Relaxed structures from a DFT study of these cases:
- an O vacancy with added NH near the interface of amorphous SiO2 on amorphous InGaZnO4
- an O vacancy near the interface of amorphous SiO2 on amorphous InGaZnO4

They can include metastable forms and reference structures, such as a clean host or a free molecule. Learned potentials proposed many of the starting structures, and made any amorphous part.

A periodic cell (Ga20HIn20NO149Si35Zn20, charge +1, net moment 1 μB), relaxed in r2SCAN:
246
Lattice="11 0 0 0 11 0 0 0 26.3236" pbc="T T T"
O 6.92 4.549 0.03
Si 9.347 10.088 0.127
O 4.79 10.299 0.056
O 7.657 9.976 0.21
O 6.769 1.894 0.445
O 9.814 0.555 0.458
O 1.569 7.497 0.526
Zn 8.886 2.151 0.587
O 4.684 3.745 0.585
Zn 0.477 5.804 0.602
Ga 6.307 0.158 0.749
O 2.191 2.527 0.75
O 2.145 10.451 0.824
In 5.419 5.805 0.919
O 9.571 6.034 1.018
O 6.659 7.478 1.146
O 10.027 9.043 1.196
In 8.642 7.583 1.904
Ga 0.932 8.729 1.913
Zn 3.024 3.895 1.99
In 1.914 1.015 2.206
O 9.088 3.23 2.175
O 1.086 4.745 2.209
O 6.057 10.792 2.512
O 4.322 5.417 2.68
Zn 4.618 9.391 2.71
O 2.728 8.47 2.844
Ga 10.721 3.617 2.871
O 10.981 7.489 3.102
O 0.748 10.263 3.147
O 6.027 2.849 3.188
O 0.493 2.034 3.373
Zn 7.88 2.466 3.424
O 3.517 10.945 3.36
O 3.175 2.557 3.462
Zn 3.682 7.001 3.748
O 8.168 8.551 3.685
Ga 5.566 4.519 3.792
O 7.03 5.634 3.91
Zn 0.814 5.917 3.907
Zn 7.411 10.291 3.872
In 5.044 1.22 4.024
O 8.563 0.834 4.23
Ga 2.252 9.848 4.165
O 5.149 8.233 4.271
O 10.38 4.524 4.512
In 10.645 0.616 4.672
In 9.965 8.178 4.797
O 2.431 6.145 4.938
Zn 6.843 7.406 4.873
Ga 2.555 2.219 5.171
O 6.183 10.91 5.304
O 1.75 0.574 5.428
In 8.42 4.926 5.35
O 4.783 4.601 5.461
O 7.279 3.163 5.627
O 2.66 9.017 5.72
O 10.572 9.843 5.775
O 4.257 1.901 5.942
O 8.6 6.944 5.858
Zn 5.037 9.323 5.976
O 0.196 6.994 6.104
O 10.076 1.862 6.328
O 1.869 3.561 6.296
Zn 10.864 3.649 6.341
Ga 3.164 4.988 6.281
In 7.894 1.227 6.356
Ga 1.899 7.526 6.504
Ga 5.641 3.506 6.739
O 6.223 7.951 6.946
O 9.425 4.758 7.287
In 2.006 10.49 7.266
O 3.034 6.399 7.441
Ga 9.988 6.612 7.493
O 8.176 10.517 7.505
Zn 10.043 9.82 7.649
O 4.253 10.163 7.581
Ga 4.511 0.984 7.672
O 6.137 1.844 7.662
O 6.548 4.883 7.75
O 3.991 3.906 7.899
Ga 7.524 8.837 7.895
O 1.559 8.617 8.174
O 2.755 1.264 8.277
Zn 10.341 1.65 8.335
Zn 5.645 6.617 8.329
O 9.212 8.111 8.289
Ga 2.374 3.054 8.43
O 0.324 0.001 8.468
O 8.473 2.217 8.53
Ga 7.969 4.022 8.611
O 0.538 3.239 8.739
O 0.359 6.143 8.765
In 2.269 6.956 9.381
Ga 6.829 1.471 9.465
O 4.341 7.649 9.461
O 6.831 9.096 9.605
O 5.038 0.718 9.727
Ga 10.785 4.666 9.661
In 4.758 9.627 9.737
Zn 4.824 4.137 9.782
O 8.95 4.93 9.903
Zn 0.888 9.627 9.956
O 6.578 3.276 10.058
O 3.101 3.076 10.247
O 6.284 6.137 10.412
O 3.484 5.583 10.57
O 2.816 10.101 10.711
In 3.068 1.124 10.83
O 10.233 10.297 10.784
In 8.313 9.579 10.943
O 7.62 0.707 10.978
Ga 7.95 5.904 11.145
O 1.373 8 11.079
Ga 4.768 6.802 11.237
O 0.551 4.967 11.321
O 9.717 2.557 11.409
Zn 2.412 4.288 11.584
Ga 10.446 0.888 11.698
O 8.963 7.347 11.658
O 1.186 1.49 11.841
In 7.696 2.679 11.893
O 4.782 8.557 11.988
In 0.154 6.891 12.345
O 7.672 4.718 12.535
Zn 10.634 3.815 12.612
In 2.694 8.947 12.662
O 3.573 1.13 12.937
O 5.707 2.686 12.862
O 7.561 9.448 12.898
O 4.542 5.901 13.057
O 9.9 0.049 13.35
O 2.154 6.955 13.439
O 2.5 4.256 13.483
Ga 5.753 9.146 13.528
O 10.267 5.494 13.648
Zn 8.53 7.865 13.579
O 5.885 0.122 13.67
Zn 7.881 0.207 13.716
Si 4.978 1.457 13.673
In 5.992 4.554 13.729
O 10.431 8.399 13.673
O 1.358 10.243 13.715
In 1.689 1.544 13.894
Si 3.096 5.708 13.914
O 8.187 2.096 14.022
O 10.832 2.63 14.106
Si 10.815 9.903 14.1
O 6.624 7.661 14.404
O 4.064 9.133 14.461
Si 9.455 2.534 14.966
O 4.633 2.046 15.132
Si 9.808 5.446 15.196
O 8.68 6.633 15.409
O 9.133 4.021 15.535
O 6.418 5.216 15.547
O 3.505 5.713 15.493
Si 7.032 6.683 15.65
O 10.426 10.053 15.674
O 1.755 1.674 15.876
O 0.071 5.707 16.148
Si 4.03 9.499 16.058
O 9.644 1.526 16.208
O 5.39 10.35 16.291
O 7.922 10.607 16.39
O 2.676 10.265 16.455
Si 9.5 10.974 16.622
Si 4.814 2.21 16.753
Si 2.334 0.755 17.037
O 4.495 3.746 17.003
Si 3.65 5.106 17.003
O 4.192 8.249 17.043
O 6.314 1.645 17.063
O 6.679 7.325 17.08
Si 6.544 0.04 17.17
O 3.756 1.325 17.58
O 2.147 4.889 17.576
Si 0.652 5.513 17.634
Si 5.28 7.427 17.911
O 4.524 6.01 18.039
O 9.891 10.744 18.158
O 1.329 0.7 18.295
O 0.71 7 18.28
O 10.662 4.567 18.505
O 6.541 10.55 18.706
Si 10.913 0.639 19.054
O 10.179 2.07 19.223
H 6.611 3.561 19.238
O 5.746 8.11 19.309
N 5.7 3.158 19.458
O 2.712 8.134 19.639
Si 1.29 7.362 19.734
Si 10.433 3.564 19.755
Si 5.918 9.637 19.888
O 4.403 10.037 20.311
O 3.223 3.87 20.365
O 1.529 5.977 20.515
O 0.277 8.33 20.545
O 0.14 10.972 20.492
O 0.738 3.499 20.689
Si 4.797 3.928 20.7
O 9.182 4.071 20.683
O 5.122 5.505 20.912
Si 3.389 8.923 20.892
Si 1.917 4.514 21.052
O 6.779 9.78 21.238
Si 0.628 9.704 21.352
O 2.217 9.71 21.67
O 4.095 7.816 21.863
O 5.054 3.099 22.071
Si 5.016 6.518 22.156
Si 8.896 3.964 22.278
O 6.526 6.99 22.425
O 7.627 3.014 22.544
O 2.091 4.69 22.644
O 6.126 0.845 22.844
O 10.897 9.761 22.769
Si 6.813 10.377 22.768
O 8.942 8.036 22.863
Si 6.185 2.441 23.015
O 10.239 3.451 23.01
O 8.579 5.412 22.991
O 8.397 10.611 23.079
Si 7.895 6.879 23.229
O 4.441 5.663 23.437
Si 9.477 9.468 23.431
O 6.153 9.388 23.843
Si 2.982 5.087 23.917
O 5.852 2.873 24.544
Si 10.616 3.45 24.59
O 2.351 6.365 24.715
O 0.788 2.368 24.84
O 3.013 3.731 24.823
O 7.608 6.907 24.838
O 9.71 9.424 25.02
O 3.041 0.947 25.148
O 2.854 9.102 25.082
O 10.934 4.94 25.195
O 9.171 3.168 25.317
Si 2.295 2.393 25.452
In 6.213 8.461 25.637
In 8.738 5.265 25.655
Si 2.763 7.587 25.706
Si 3.187 10.489 25.904
Si 5.996 3.209 26.12
O 4.317 7.283 26.184

A periodic cell (Ga20HIn20NO149Si35Zn20, charge +1, net moment 1 μB), relaxed in r2SCAN:
246
Lattice="11 0 0 0 11 0 0 0 26.3236" pbc="T T T"
O 6.875 4.562 0.005
Si 9.332 10.106 0.127
O 4.753 10.305 0.106
O 7.638 9.988 0.191
O 6.731 1.909 0.438
O 9.775 0.57 0.503
O 1.559 7.492 0.547
Zn 8.847 2.166 0.639
O 4.647 3.762 0.603
Zn 0.462 5.801 0.608
Ga 6.293 0.17 0.752
O 2.158 2.517 0.757
O 2.098 10.436 0.839
In 5.413 5.817 0.947
O 9.557 6.031 1.036
O 6.647 7.494 1.182
O 10.015 9.045 1.18
In 8.643 7.591 1.92
Ga 0.933 8.748 1.913
Zn 3.018 3.892 1.992
In 1.906 1.018 2.221
O 9.069 3.25 2.216
O 1.085 4.75 2.216
O 6.076 10.8 2.518
O 4.325 5.425 2.702
Zn 4.634 9.393 2.705
O 2.732 8.475 2.85
Ga 10.715 3.631 2.889
O 10.981 7.503 3.107
O 6.031 2.86 3.194
O 0.748 10.265 3.168
O 3.526 10.948 3.348
O 0.487 2.045 3.38
Zn 7.885 2.494 3.497
O 3.174 2.558 3.464
O 8.181 8.558 3.704
Ga 5.578 4.529 3.802
Zn 3.688 7.011 3.759
O 7.04 5.646 3.935
Zn 0.829 5.933 3.904
Zn 7.425 10.3 3.882
In 5.054 1.222 4.022
Ga 2.268 9.851 4.168
O 8.577 0.836 4.257
O 5.157 8.242 4.272
O 10.391 4.551 4.526
In 10.662 0.621 4.682
In 9.984 8.192 4.812
Zn 6.853 7.419 4.887
O 2.439 6.156 4.952
Ga 2.575 2.225 5.181
O 6.189 10.911 5.307
O 1.772 0.578 5.428
In 8.428 4.952 5.386
O 4.795 4.599 5.469
O 7.314 3.164 5.615
O 2.673 9.026 5.728
O 10.575 9.857 5.799
O 4.278 1.905 5.942
O 8.621 6.968 5.891
Zn 5.051 9.331 5.974
O 0.217 7.019 6.129
O 10.119 1.878 6.331
O 1.895 3.567 6.307
Zn 10.892 3.667 6.334
Ga 3.182 4.995 6.289
In 7.933 1.232 6.371
Ga 1.924 7.533 6.52
Ga 5.661 3.51 6.743
O 6.232 7.95 6.943
O 9.463 4.772 7.307
In 2.025 10.5 7.269
O 3.059 6.402 7.454
Ga 10.013 6.634 7.516
O 8.175 10.521 7.534
O 6.165 1.838 7.647
O 4.276 10.156 7.589
Ga 4.542 0.975 7.668
O 6.6 4.909 7.697
Zn 10.051 9.843 7.672
O 4.033 3.916 7.914
Ga 7.534 8.829 7.895
O 1.604 8.627 8.2
O 2.79 1.264 8.271
Zn 10.393 1.671 8.34
Zn 5.644 6.603 8.322
O 9.23 8.13 8.322
Ga 2.422 3.051 8.445
O 0.351 0.008 8.477
O 8.519 2.211 8.504
Ga 7.993 4.023 8.595
O 0.589 3.252 8.764
O 0.375 6.163 8.793
Ga 6.874 1.441 9.439
In 2.298 6.957 9.402
O 4.374 7.628 9.486
O 6.854 9.069 9.612
O 5.087 0.702 9.73
Ga 10.804 4.673 9.669
In 4.781 9.61 9.738
Zn 4.875 4.122 9.816
O 8.967 4.899 9.931
O 6.652 3.282 9.958
Zn 0.952 9.628 9.968
O 3.162 3.059 10.255
O 6.285 6.081 10.439
O 3.486 5.573 10.587
O 2.865 10.109 10.748
O 10.32 10.295 10.822
O 7.703 0.693 10.948
In 3.139 1.124 10.891
In 8.397 9.545 10.89
O 1.413 8.001 11.111
Ga 7.96 5.891 11.169
O 0.564 4.975 11.335
Ga 4.781 6.753 11.285
O 9.827 2.538 11.4
Zn 2.4 4.271 11.548
O 8.992 7.333 11.649
Ga 10.575 0.88 11.749
In 7.803 2.722 11.769
O 1.284 1.545 11.926
O 4.767 8.494 12.041
In 0.169 6.899 12.36
O 5.76 2.63 12.452
Zn 10.629 3.834 12.63
O 7.706 4.698 12.56
In 2.693 8.929 12.719
O 7.57 9.429 12.82
O 3.647 1.197 13.009
O 4.559 5.731 13.082
O 9.945 0.066 13.359
O 2.188 6.855 13.432
Zn 7.941 0.226 13.499
Si 5.153 1.513 13.476
O 2.473 4.138 13.476
Ga 5.765 9.155 13.525
O 5.948 0.128 13.632
Zn 8.537 7.883 13.574
O 10.268 5.498 13.657
O 10.432 8.406 13.683
In 6.029 4.354 13.773
O 1.385 10.209 13.775
In 1.849 1.911 13.948
Si 3.11 5.6 13.918
O 8.206 2.104 13.964
Si 10.839 9.909 14.128
O 10.86 2.663 14.158
O 6.632 7.706 14.404
O 4.067 9.204 14.485
O 5.214 2.481 14.818
Si 9.444 2.533 14.954
Si 9.771 5.439 15.194
O 8.656 6.633 15.402
O 9.076 4.016 15.508
O 6.375 5.24 15.526
O 3.447 5.595 15.507
Si 7.003 6.691 15.631
H 5.629 2.194 15.659
O 10.346 10.046 15.682
O 2.283 1.94 15.891
Si 4.022 9.608 16.072
O 9.646 1.537 16.204
O 0.032 5.664 16.157
O 5.364 10.49 16.272
O 2.723 10.431 16.544
O 7.871 10.704 16.516
Si 9.471 10.993 16.652
Si 3.584 5.08 17.041
O 4.189 8.347 17.05
Si 2.467 0.944 17.118
O 4.384 3.681 17.099
O 6.644 7.344 17.058
Si 6.476 0.111 17.24
O 6.193 1.73 17.222
O 2.086 4.916 17.645
Si 0.573 5.496 17.66
Si 5.248 7.453 17.885
Si 4.913 2.458 17.993
O 4.47 6.046 18.004
O 1.199 0.983 18.107
O 3.754 1.338 18.058
O 9.908 10.758 18.18
O 0.575 6.987 18.297
O 10.584 4.539 18.515
O 6.391 10.598 18.766
Si 10.907 0.725 19.021
O 10.057 2.071 19.3
O 5.712 8.102 19.302
N 5.481 3.123 19.451
O 2.591 8.066 19.656
Si 10.338 3.575 19.793
Si 1.122 7.381 19.753
Si 5.82 9.614 19.922
O 4.294 9.961 20.344
O 0.346 0.054 20.41
O 3.122 4.101 20.466
O 0.135 8.43 20.485
O 1.251 6.037 20.63
O 0.666 3.501 20.704
Si 4.698 3.914 20.736
O 9.117 4.12 20.729
O 5.279 5.414 20.929
Si 3.303 8.819 20.91
Si 1.749 4.594 21.136
Si 0.591 9.752 21.32
O 6.681 9.766 21.27
O 2.146 9.571 21.746
O 4.05 7.69 21.812
O 4.924 3.023 22.065
Si 5.017 6.441 22.149
Si 8.813 3.975 22.312
O 6.477 6.996 22.509
O 7.516 3.053 22.561
O 1.912 4.716 22.731
O 10.777 9.896 22.683
Si 6.712 10.37 22.799
O 6.039 0.842 22.86
O 8.909 8.06 22.883
Si 6.09 2.436 23.024
O 10.146 3.421 23.037
O 8.54 5.422 23.054
O 8.288 10.618 23.119
Si 7.872 6.9 23.275
O 4.369 5.572 23.382
Si 9.42 9.516 23.424
Si 2.913 5.063 23.936
O 6.043 9.391 23.875
O 5.762 2.875 24.551
Si 10.567 3.434 24.608
O 0.738 2.348 24.847
O 2.969 3.7 24.825
O 2.351 6.352 24.757
O 7.614 6.949 24.887
O 9.724 9.491 25.002
O 2.839 9.091 25.103
O 2.996 0.927 25.161
O 10.905 4.925 25.204
O 9.133 3.167 25.36
Si 2.245 2.37 25.461
In 8.716 5.267 25.675
Si 2.756 7.581 25.735
In 6.19 8.469 25.667
Si 3.155 10.478 25.928
Si 5.947 3.219 26.12
O 4.313 7.286 26.206

A periodic cell (Ga20HIn20NO149Si35Zn20, charge +1, net moment 1 μB), relaxed in r2SCAN:
246
Lattice="11 0 0 0 11 0 0 0 26.3236" pbc="T T T"
O 6.842 4.543 0.003
O 4.76 10.323 0.009
Si 9.307 10.08 0.096
O 7.616 9.974 0.176
O 9.756 0.566 0.352
O 6.707 1.893 0.398
O 1.543 7.511 0.546
Zn 8.826 2.146 0.6
O 4.606 3.75 0.569
Zn 0.468 5.811 0.601
Ga 6.267 0.158 0.733
O 2.116 2.531 0.722
O 2.124 10.465 0.821
In 5.387 5.805 0.952
O 9.577 6.032 1.06
O 6.713 7.419 1.105
O 9.994 9.066 1.185
Ga 0.913 8.74 1.941
Zn 2.972 3.9 1.996
In 8.668 7.59 1.962
In 1.896 1.029 2.21
O 9.033 3.247 2.158
O 1.056 4.755 2.201
O 6.044 10.78 2.491
O 4.296 5.417 2.69
Zn 4.6 9.397 2.747
Ga 10.673 3.634 2.863
O 2.695 8.479 2.858
O 10.928 7.502 3.109
O 0.73 10.275 3.142
O 5.997 2.862 3.154
O 0.428 2.033 3.317
O 3.506 10.953 3.345
O 3.128 2.553 3.444
Zn 7.859 2.511 3.482
O 8.151 8.566 3.71
Ga 5.557 4.525 3.8
Zn 3.649 7.006 3.764
O 7.019 5.645 3.92
Zn 0.775 5.927 3.932
Zn 7.397 10.309 3.879
In 5.037 1.227 4.014
O 8.551 0.846 4.233
Ga 2.232 9.879 4.181
O 5.13 8.22 4.263
O 10.342 4.542 4.5
In 10.637 0.631 4.665
In 9.948 8.2 4.836
O 2.406 6.144 4.939
Zn 6.823 7.41 4.9
Ga 2.563 2.228 5.183
O 6.149 10.898 5.282
O 1.753 0.577 5.398
In 8.388 4.952 5.409
O 4.767 4.601 5.459
O 7.283 3.157 5.568
O 2.655 9.021 5.718
O 10.607 9.86 5.781
O 4.268 1.914 5.92
O 8.588 6.969 5.883
Zn 5.024 9.318 5.975
O 0.194 7.005 6.117
O 10.109 1.878 6.314
O 1.865 3.575 6.273
Zn 10.873 3.67 6.332
Ga 3.153 4.993 6.29
In 7.927 1.252 6.367
Ga 1.895 7.54 6.526
Ga 5.629 3.51 6.739
O 6.212 7.939 6.937
O 9.458 4.776 7.3
In 1.998 10.497 7.263
O 3.024 6.402 7.445
O 8.178 10.493 7.443
Ga 10.014 6.626 7.53
O 6.143 1.835 7.62
O 4.252 10.148 7.578
Ga 4.519 0.968 7.667
O 6.608 4.907 7.655
Zn 10.046 9.839 7.655
O 4.008 3.916 7.908
Ga 7.524 8.823 7.872
O 2.758 1.271 8.198
O 1.578 8.623 8.189
Zn 10.373 1.67 8.345
O 9.225 8.13 8.299
Zn 5.673 6.598 8.359
O 0.327 0.007 8.473
O 8.498 2.215 8.458
Ga 2.408 3.038 8.465
Ga 7.971 4.023 8.606
O 0.573 3.251 8.754
O 0.37 6.156 8.796
Ga 6.832 1.46 9.42
In 2.3 6.955 9.404
O 4.369 7.617 9.488
O 6.851 9.087 9.584
O 5.048 0.707 9.694
Ga 10.789 4.667 9.672
In 4.771 9.603 9.731
Zn 4.853 4.105 9.842
O 6.635 3.293 9.933
O 8.954 4.885 9.938
Zn 0.946 9.636 9.98
O 3.151 3.029 10.256
O 6.293 6.088 10.421
O 3.491 5.554 10.588
O 2.86 10.11 10.735
O 7.693 0.691 10.863
In 8.384 9.61 10.869
O 10.334 10.311 10.854
In 3.168 1.116 10.979
O 1.407 7.99 11.093
Ga 7.938 5.84 11.217
O 0.553 4.96 11.334
Ga 4.794 6.725 11.31
O 9.792 2.51 11.419
Zn 2.383 4.259 11.538
O 8.983 7.291 11.65
Ga 10.6 0.885 11.809
In 7.761 2.672 11.8
O 1.295 1.594 11.968
O 4.783 8.49 12.031
In 0.153 6.891 12.342
O 5.74 2.505 12.375
Zn 10.6 3.815 12.618
O 7.625 4.646 12.591
In 2.718 8.912 12.706
O 7.586 9.466 12.792
O 3.628 1.102 13.065
O 4.588 5.716 13.083
O 9.95 0.05 13.399
O 2.2 6.853 13.403
O 2.476 4.156 13.472
Zn 8.527 7.897 13.53
Ga 5.784 9.188 13.509
Zn 7.933 0.215 13.63
Si 5.131 1.528 13.553
O 10.237 5.482 13.639
O 5.955 0.125 13.673
O 10.419 8.379 13.682
O 1.397 10.148 13.732
In 5.973 4.215 13.893
Si 3.136 5.614 13.897
In 1.926 2.021 13.992
O 8.24 2.1 14.005
Si 10.863 9.874 14.114
O 10.885 2.675 14.161
O 6.685 7.756 14.404
O 4.107 9.18 14.492
O 5.108 2.526 14.803
Si 9.484 2.531 14.976
Si 9.772 5.441 15.183
O 8.677 6.631 15.44
O 6.372 5.294 15.541
O 3.446 5.627 15.494
O 9.126 4.01 15.564
Si 7.024 6.725 15.626
O 10.43 10.011 15.688
O 2.134 2.016 15.985
O 0.072 5.694 16.107
Si 4.084 9.65 16.054
O 9.722 1.521 16.218
O 5.427 10.52 16.276
O 2.788 10.506 16.467
O 7.947 10.676 16.483
Si 9.542 10.967 16.625
Si 3.628 5.11 17.015
Si 2.538 0.981 17.118
O 4.458 3.742 17.093
O 6.662 7.396 17.055
O 4.209 8.42 17.085
Si 6.562 0.119 17.224
O 6.39 1.729 17.337
O 2.121 4.935 17.634
Si 0.632 5.553 17.591
Si 5.053 2.487 17.888
Si 5.266 7.493 17.876
O 3.872 1.386 17.977
O 4.47 6.097 17.994
O 1.372 0.875 18.245
O 9.99 10.719 18.156
O 0.615 7.03 18.255
O 10.606 4.601 18.471
O 6.494 10.53 18.737
Si 10.995 0.647 19.007
O 10.178 2.056 19.186
O 5.725 8.08 19.33
N 5.543 3.187 19.402
Si 10.445 3.54 19.643
O 2.629 8.165 19.602
Si 1.193 7.429 19.697
Si 5.883 9.603 19.903
H 8.135 3.746 20.115
O 3.051 3.935 20.437
O 4.37 9.999 20.352
O 0.257 0.055 20.474
O 1.393 6.066 20.537
O 0.186 8.419 20.485
O 8.981 3.911 20.583
Si 4.647 3.859 20.688
O 0.542 3.636 20.776
O 5.131 5.39 20.909
Si 3.338 8.88 20.882
Si 1.771 4.627 21.115
Si 0.605 9.743 21.341
O 6.747 9.762 21.255
O 2.179 9.641 21.71
O 4.014 7.712 21.796
O 4.895 2.969 22.021
Si 4.964 6.448 22.118
Si 8.749 3.929 22.337
O 6.451 6.97 22.409
O 7.456 3.023 22.49
O 1.921 4.781 22.701
O 10.819 9.818 22.726
O 8.534 5.449 22.777
O 8.878 8.056 22.814
Si 6.757 10.342 22.785
O 6.043 0.801 22.876
Si 6.028 2.393 23.013
O 10.107 3.412 22.983
O 8.332 10.624 23.107
Si 7.845 6.885 23.177
O 4.364 5.6 23.39
Si 9.422 9.476 23.415
O 6.119 9.322 23.838
Si 2.909 5.088 23.937
O 5.743 2.883 24.521
Si 10.533 3.457 24.582
O 0.71 2.38 24.797
O 2.945 3.703 24.783
O 2.341 6.356 24.776
O 7.604 6.843 24.783
O 9.669 9.379 24.997
O 2.965 0.942 25.113
O 2.821 9.099 25.084
O 10.855 4.952 25.16
O 9.086 3.185 25.303
Si 2.216 2.38 25.434
Si 2.747 7.601 25.743
In 6.208 8.441 25.654
In 8.684 5.273 25.751
Si 3.151 10.497 25.893
Si 5.913 3.206 26.108
O 4.306 7.303 26.215

A periodic cell (Ga20HIn20NO149Si35Zn20, charge +1, net moment 1 μB), relaxed in r2SCAN:
246
Lattice="11 0 0 0 11 0 0 0 26.3236" pbc="T T T"
O 6.898 4.546 0.01
Si 9.351 10.094 0.1
O 4.773 10.289 0.068
O 7.656 9.972 0.168
O 9.797 0.556 0.48
O 6.753 1.891 0.452
O 1.566 7.475 0.514
Zn 8.867 2.152 0.613
O 4.667 3.743 0.593
Zn 0.465 5.788 0.586
Ga 6.308 0.147 0.737
O 2.175 2.507 0.74
O 2.119 10.424 0.818
In 5.417 5.804 0.925
O 9.559 6.028 1
O 6.648 7.485 1.149
O 10.028 9.031 1.154
In 8.642 7.586 1.884
Ga 0.937 8.729 1.888
Zn 3.02 3.881 1.977
In 1.903 1.003 2.199
O 9.075 3.239 2.191
O 1.082 4.738 2.2
O 6.066 10.779 2.501
O 4.32 5.414 2.681
Zn 4.626 9.38 2.695
O 2.732 8.46 2.832
Ga 10.716 3.617 2.874
O 10.982 7.488 3.084
O 0.744 10.252 3.142
O 6.022 2.845 3.187
O 3.518 10.935 3.341
O 0.485 2.03 3.363
Zn 7.875 2.476 3.449
O 3.167 2.547 3.45
Zn 3.683 6.997 3.746
O 8.174 8.549 3.67
Ga 5.566 4.516 3.788
O 7.03 5.631 3.909
Zn 0.822 5.919 3.889
Zn 7.418 10.289 3.865
In 5.042 1.209 4.013
O 8.563 0.834 4.234
Ga 2.256 9.836 4.15
O 5.151 8.229 4.269
O 10.387 4.53 4.514
In 10.646 0.615 4.667
In 9.972 8.179 4.781
O 2.43 6.144 4.937
Zn 6.848 7.407 4.864
Ga 2.555 2.215 5.163
O 6.186 10.903 5.296
O 1.75 0.569 5.416
In 8.424 4.935 5.352
O 4.782 4.594 5.455
O 7.291 3.165 5.616
O 2.653 9.014 5.712
O 10.548 9.848 5.772
O 4.256 1.89 5.928
O 8.603 6.953 5.853
Zn 5.044 9.319 5.97
O 0.196 7.004 6.102
O 10.088 1.866 6.324
O 1.875 3.556 6.294
Zn 10.869 3.654 6.34
Ga 3.168 4.987 6.279
In 7.905 1.228 6.352
Ga 1.901 7.523 6.503
Ga 5.647 3.511 6.734
O 6.224 7.951 6.951
O 9.431 4.771 7.296
In 2.004 10.489 7.256
O 3.028 6.394 7.444
Ga 9.99 6.629 7.491
O 8.161 10.533 7.533
O 6.139 1.84 7.64
Zn 10.034 9.834 7.647
O 4.254 10.154 7.572
Ga 4.515 0.975 7.656
O 6.561 4.899 7.724
O 4.003 3.906 7.891
Ga 7.518 8.842 7.901
O 1.568 8.619 8.175
O 2.759 1.258 8.261
Zn 10.352 1.657 8.337
Zn 5.647 6.617 8.342
O 9.211 8.125 8.29
Ga 2.385 3.048 8.414
O 0.326 0.002 8.464
O 8.486 2.226 8.51
Ga 7.973 4.033 8.595
O 0.549 3.251 8.736
O 0.348 6.158 8.772
Ga 6.835 1.456 9.433
In 2.271 6.96 9.387
O 4.347 7.634 9.481
O 6.836 9.086 9.617
O 5.05 0.705 9.714
Ga 10.773 4.674 9.654
In 4.757 9.612 9.727
Zn 4.835 4.131 9.787
O 8.936 4.902 9.937
O 6.599 3.276 9.997
Zn 0.905 9.623 9.954
O 3.123 3.058 10.227
O 6.269 6.106 10.425
O 3.47 5.571 10.565
O 2.829 10.096 10.712
In 3.077 1.113 10.835
O 10.279 10.312 10.812
O 7.653 0.714 10.939
In 8.346 9.594 10.923
O 1.378 8.003 11.089
Ga 7.928 5.891 11.182
O 0.535 4.981 11.315
Ga 4.759 6.753 11.281
O 9.801 2.548 11.399
Zn 2.371 4.275 11.517
O 8.954 7.337 11.659
Ga 10.538 0.886 11.754
In 7.79 2.711 11.798
O 1.246 1.561 11.896
O 4.753 8.502 12.038
In 0.141 6.904 12.344
O 5.732 2.6 12.493
Zn 10.624 3.841 12.623
O 7.642 4.691 12.567
In 2.681 8.934 12.701
O 7.549 9.465 12.859
O 3.597 1.101 12.95
O 4.544 5.73 13.056
O 9.916 0.067 13.364
O 2.432 4.148 13.442
O 2.172 6.86 13.398
Si 5.059 1.471 13.498
Ga 5.74 9.151 13.541
O 10.243 5.505 13.646
Zn 8.522 7.896 13.573
O 5.906 0.127 13.688
Zn 7.905 0.219 13.662
O 10.42 8.412 13.672
O 1.372 10.218 13.732
In 6.001 4.378 13.837
In 1.836 1.918 13.91
Si 3.089 5.602 13.886
O 8.199 2.115 13.971
O 10.849 2.671 14.149
Si 10.834 9.913 14.111
O 6.631 7.705 14.405
O 4.052 9.184 14.496
O 5.069 2.612 14.673
Si 9.438 2.549 14.957
Si 9.771 5.452 15.193
O 8.668 6.654 15.416
O 9.074 4.031 15.512
O 3.448 5.6 15.466
O 6.388 5.269 15.57
Si 7.018 6.719 15.651
O 10.382 10.054 15.673
O 2.301 1.933 15.842
O 0.046 5.66 16.142
Si 4.027 9.607 16.082
O 9.654 1.544 16.197
O 5.366 10.492 16.269
O 7.89 10.688 16.436
O 2.727 10.436 16.539
Si 9.484 10.994 16.627
O 4.407 3.657 16.999
Si 3.612 5.053 16.99
Si 2.494 0.96 17.092
O 6.655 7.383 17.069
O 4.191 8.351 17.067
Si 6.507 0.105 17.211
O 6.298 1.711 17.277
O 2.112 4.879 17.597
Si 0.611 5.481 17.636
Si 4.985 2.465 17.917
Si 5.248 7.443 17.887
O 3.786 1.374 17.999
O 4.484 6.025 17.96
O 1.216 1.004 18.076
O 9.911 10.761 18.156
O 0.638 6.973 18.271
O 10.62 4.531 18.504
O 6.465 10.511 18.715
Si 10.932 0.711 18.993
O 10.081 2.056 19.297
O 5.706 8.06 19.323
N 5.527 3.046 19.425
H 6.518 2.891 19.566
O 2.651 8.085 19.63
Si 1.209 7.351 19.723
Si 10.373 3.562 19.778
Si 5.865 9.587 19.899
O 3.163 3.92 20.348
O 4.35 9.968 20.342
O 0.372 10.998 20.36
O 1.408 5.981 20.544
O 0.205 8.358 20.496
O 0.689 3.487 20.7
Si 4.736 3.845 20.689
O 9.134 4.097 20.704
O 5.207 5.388 20.904
Si 3.353 8.826 20.899
Si 1.849 4.524 21.059
O 6.736 9.758 21.242
Si 0.63 9.715 21.294
O 2.187 9.575 21.727
O 4.077 7.69 21.813
O 4.954 3.064 22.096
Si 5.037 6.426 22.125
Si 8.842 3.96 22.295
O 6.523 6.962 22.418
O 7.542 3.038 22.529
O 2.056 4.679 22.648
O 10.802 9.874 22.648
O 6.067 0.835 22.832
Si 6.742 10.362 22.769
O 8.932 8.046 22.866
Si 6.112 2.429 23.018
O 10.176 3.408 23.016
O 8.571 5.407 23.038
O 8.317 10.611 23.104
Si 7.887 6.886 23.236
O 4.443 5.596 23.415
Si 9.446 9.503 23.398
O 6.071 9.37 23.833
Si 2.977 5.054 23.907
O 5.812 2.845 24.556
Si 10.588 3.424 24.589
O 2.362 6.338 24.706
O 0.764 2.344 24.829
O 2.996 3.698 24.812
O 7.599 6.926 24.843
O 9.752 9.48 24.977
O 3.016 0.919 25.143
O 2.848 9.08 25.077
O 10.919 4.917 25.18
O 9.15 3.154 25.335
Si 2.271 2.367 25.442
In 8.722 5.258 25.639
In 6.189 8.455 25.632
Si 2.761 7.563 25.697
Si 3.171 10.466 25.902
Si 5.974 3.2 26.124
O 4.315 7.268 26.179
